Relaxed crystal structures

MgV3O6 (P1), relaxed in r2SCAN+U:
{"group": "P1", "cell": {"a": 5.068, "b": 4.995, "c": 5.375, "alpha": 105.96, "beta": 104.71, "gamma": 111.2}, "sites": [["Mg", "1a", 0, 0, 0], ["V", "1a", 0.4508, 0.5509, 0.5042], ["V", "1a", 0.6522, 0.3981, 0.9883], ["V", "1a", 0.8286, 0.2012, 0.4721], ["O", "1a", 0.0233, 0.4011, 0.2527], ["O", "1a", 0.2758, 0.3349, 0.6969], ["O", "1a", 0.4467, 0.2172, 0.2246], ["O", "1a", 0.6277, 0.9773, 0.6977], ["O", "1a", 0.746, 0.8005, 0.222], ["O", "1a", 0.8384, 0.5692, 0.7342]]}

Y4V3SiO16 (C222), relaxed in r2SCAN+U:
{"group": "C222", "cell": {"a": 10.044, "b": 6.262, "c": 10.029}, "sites": [["Si", "2a", 0, 0, 0], ["V", "2c", 0.5, 0, 0.5], ["V", "4k", 0.25, 0.25, 0.2493], ["Y", "2b", 0, 0.5, 0], ["Y", "2d", 0, 0, 0.5], ["Y", "4k", 0.25, 0.25, 0.7552], ["O", "8l", 0.9106, 0.164, 0.0886], ["O", "8l", 0.4077, 0.1738, 0.5932], ["O", "8l", 0.1574, 0.4251, 0.1572], ["O", "8l", 0.1582, 0.0767, 0.3419]]}

La4V3SiO16 (C2), relaxed in r2SCAN+U:
{"group": "C2", "cell": {"a": 10.489, "b": 6.569, "c": 10.467, "beta": 90}, "sites": [["Si", "2a", 0, 0.9797, 0], ["V", "2b", 0, 0.5004, 0.5], ["V", "4c", 0.2514, 0.2491, 0.2486], ["La", "2a", 0, 0.5048, 0], ["La", "2b", 0, 0.0014, 0.5], ["La", "4c", 0.2528, 0.2505, 0.7556], ["O", "4c", 0.9201, 0.1514, 0.0811], ["O", "4c", 0.9129, 0.8299, 0.9137], ["O", "4c", 0.4104, 0.1667, 0.5892], ["O", "4c", 0.4113, 0.835, 0.4104], ["O", "4c", 0.164, 0.415, 0.1585], ["O", "4c", 0.1606, 0.5783, 0.8389], ["O", "4c", 0.1622, 0.0848, 0.3382], ["O", "4c", 0.1593, 0.9165, 0.6641]]}

Sc4V3SiO16 (C222), relaxed in r2SCAN+U:
{"group": "C222", "cell": {"a": 6.093, "b": 9.543, "c": 9.535}, "sites": [["Sc", "2a", 0, 0, 0], ["Sc", "2c", 0.5, 0, 0.5], ["Sc", "4k", 0.25, 0.25, 0.7417], ["V", "2b", 0, 0.5, 0], ["V", "4k", 0.25, 0.25, 0.2507], ["Si", "2d", 0, 0, 0.5], ["O", "8l", 0.0679, 0.3458, 0.3471], ["O", "8l", 0.0743, 0.1525, 0.1537], ["O", "8l", 0.1704, 0.0931, 0.5922], ["O", "8l", 0.1779, 0.4029, 0.9021]]}

La4GeV3O16 (C222), relaxed in r2SCAN+U:
{"group": "C222", "cell": {"a": 6.579, "b": 10.522, "c": 10.584}, "sites": [["La", "2a", 0, 0, 0], ["La", "2c", 0.5, 0, 0.5], ["La", "4k", 0.25, 0.25, 0.7519], ["Ge", "2b", 0, 0.5, 0], ["V", "2d", 0, 0, 0.5], ["V", "4k", 0.25, 0.25, 0.2516], ["O", "8l", 0.0833, 0.338, 0.3396], ["O", "8l", 0.087, 0.1601, 0.1629], ["O", "8l", 0.1659, 0.0885, 0.5883], ["O", "8l", 0.1707, 0.409, 0.9103]]}

La4V3SiO16 (P1), relaxed in r2SCAN+U:
{"group": "P1", "cell": {"a": 7.011, "b": 7.253, "c": 6.731, "alpha": 90.49, "beta": 104.21, "gamma": 89.97}, "sites": [["La", "1a", 0.2763, 0.157, 0.1036], ["La", "1a", 0.2271, 0.6528, 0.4063], ["La", "1a", 0.7154, 0.8572, 0.9002], ["La", "1a", 0.7695, 0.3488, 0.6006], ["Si", "1a", 0.3094, 0.1618, 0.6149], ["V", "1a", 0.1971, 0.6645, 0.8875], ["V", "1a", 0.7004, 0.8411, 0.3882], ["V", "1a", 0.7962, 0.3439, 0.1123], ["O", "1a", 0.2536, 0, 0.4419], ["O", "1a", 0.3818, 0.3364, 0.5033], ["O", "1a", 0.4713, 0.1087, 0.8227], ["O", "1a", 0.1163, 0.2166, 0.7029], ["O", "1a", 0.2519, 0.4981, 0.0737], ["O", "1a", 0.1107, 0.8482, -0.0009], ["O", "1a", 0.0208, 0.6001, 0.6769], ["O", "1a", 0.3826, 0.719, 0.7772], ["O", "1a", 0.7573, 0.0081, 0.577], ["O", "1a", 0.6153, 0.66, 0.5038], ["O", "1a", 0.5177, 0.8973, 0.1809], ["O", "1a", 0.8867, 0.7911, 0.2776], ["O", "1a", 0.7402, 0.5116, 0.9285], ["O", "1a", 0.8876, 0.1665, 0.9926], ["O", "1a", 0.9738, 0.4066, 0.3197], ["O", "1a", 0.6143, 0.2819, 0.2271]]}

La4V3SiO16 (P-4m2), relaxed in r2SCAN+U:
{"group": "P-4m2", "cell": {"a": 7.44, "c": 6.525}, "sites": [["Si", "1a", 0, 0, 0], ["V", "1c", 0.5, 0.5, 0.5], ["V", "2g", 0, 0.5, 0.2544], ["La", "1d", 0, 0, 0.5], ["La", "1b", 0.5, 0.5, 0], ["La", "2g", 0, 0.5, 0.7572], ["O", "4j", 0.1726, 0, 0.1546], ["O", "4j", 0.3225, 0, 0.579], ["O", "4k", 0.1777, 0.5, 0.088], ["O", "4k", 0.3224, 0.5, 0.6666]]}
